Relaxed structures: In0.75Al0.125Ga0.125As0.1875P0.8125/In0.5Al0.5As on In0.625Al0.375As(001)

Each layer is strained to the substrate's lattice, and an alloy is one quasirandom cell.

Bulk In0.75Al0.125Ga0.125As0.1875P0.8125, strained in its (001) plane (2 Al, 3 As, 2 Ga, 12 In and 13 P atoms), relaxed in r2SCAN+rVV10:
32
Lattice="8.3835 0 0 0 8.3835 0 0 0 11.3634" pbc="T T T"
Al 0.015 4.221 0.702
Ga 4.168 4.227 0.707
In 4.19 8.348 0.675
In 8.382 8.355 0.661
P 6.292 4.204 1.922
P 2.084 4.279 2.028
P 6.293 0.004 2.088
As 2.087 8.296 2.206
In 6.328 6.247 3.448
In 6.289 2.149 3.481
In 2.096 2.179 3.534
Ga 2.048 6.201 3.486
P 0.089 6.259 4.858
As 4.103 6.264 4.855
P 4.198 2.117 4.968
P 8.378 2.114 4.969
In 4.195 0.004 6.403
In 0.032 4.221 6.394
In 4.165 4.189 6.431
In 0.007 8.348 6.367
P 6.299 4.197 7.796
P 2.089 4.29 7.909
P 6.3 8.383 7.859
As 2.093 8.285 7.982
In 6.295 2.143 9.292
In 2.089 2.173 9.332
Al 2.093 6.198 9.331
In 6.289 6.248 9.275
P 0.086 6.167 10.659
P 4.105 6.17 10.654
P 4.192 2.21 10.768
P 8.382 2.213 10.774

A superlattice of the two layers (15 Al, 29 As, 4 Ga, 29 In and 19 P atoms), relaxed in r2SCAN:
96
Lattice="8.3835 0 0 0 8.3835 0 0 0 34.474" pbc="T T T"
In 4.227 8.348 0.646
In 8.344 8.365 0.61
Ga 4.189 4.231 0.705
Al 8.378 4.225 0.668
P 6.301 4.183 1.935
P 2.075 4.302 1.988
P 6.298 0.023 2.102
As 2.08 8.282 2.134
In 6.334 6.25 3.44
In 6.292 2.148 3.512
In 2.091 2.171 3.484
Ga 2.043 6.214 3.465
As 4.099 6.265 4.841
P 0.094 6.261 4.854
P 0.016 2.116 4.967
P 4.177 2.12 4.96
In 4.189 0.004 6.399
In 0.038 4.224 6.397
In 4.159 4.192 6.431
In 0.013 8.349 6.367
P 6.298 4.195 7.801
P 2.089 4.29 7.924
P 6.3 8.382 7.854
As 2.092 8.282 7.988
In 6.297 2.136 9.302
In 2.087 2.168 9.345
Al 2.092 6.2 9.344
In 6.291 6.251 9.284
P 0.09 6.17 10.681
P 4.103 6.178 10.665
P 4.192 2.197 10.78
P 8.382 2.206 10.795
Al 0.018 4.218 12.084
Ga 4.168 4.224 12.065
In 4.182 8.345 12.077
In 0.007 8.353 12.066
P 6.279 4.209 13.283
P 2.101 4.27 13.403
P 6.292 8.374 13.487
As 2.087 8.296 13.636
In 6.272 2.16 14.841
In 6.308 6.226 14.847
Ga 2.071 6.171 14.885
In 2.113 2.201 14.956
P 0.09 6.151 16.239
P 8.347 2.211 16.342
As 4.105 6.251 16.318
P 4.232 2.116 16.413
Al 4.193 0.015 17.627
Al 8.377 4.209 17.629
In 0.003 8.346 17.623
Al 4.204 4.165 17.669
As 2.091 4.177 18.951
As 6.296 4.295 19.008
As 2.209 0.011 19.053
As 6.178 8.28 19.089
In 6.263 2.125 20.527
Al 6.254 6.257 20.513
In 2.127 2.131 20.578
In 2.137 6.25 20.551
As 8.269 6.287 21.926
As 4.317 6.174 22.043
As 8.373 2.091 22.069
As 4.21 2.201 22.166
Al 4.23 4.225 23.556
In 8.339 4.233 23.563
In 4.232 8.345 23.554
In 8.337 8.337 23.562
As 2.204 4.31 24.962
As 6.17 4.198 25.086
As 2.096 8.276 25.067
As 6.281 0.001 25.193
In 2.135 2.128 26.463
Al 6.251 2.125 26.475
Al 2.133 6.264 26.459
Al 6.252 6.265 26.472
As -0.001 6.185 27.75
As 8.276 2.197 27.86
As 4.194 6.302 27.878
As 4.304 2.086 27.987
Al 8.349 4.226 29.238
Al 4.222 4.226 29.254
In 8.34 8.349 29.275
Al 4.227 8.353 29.315
As 2.09 4.201 30.51
As 6.287 4.31 30.633
As 2.185 0.004 30.681
As 6.189 8.283 30.821
In 2.113 2.166 32.16
In 6.269 2.174 32.193
In 2.105 6.231 32.17
Al 6.274 6.223 32.19
As 4.286 6.162 33.649
As 8.283 6.173 33.621
As 0.016 2.221 33.718
As 4.172 2.22 33.767
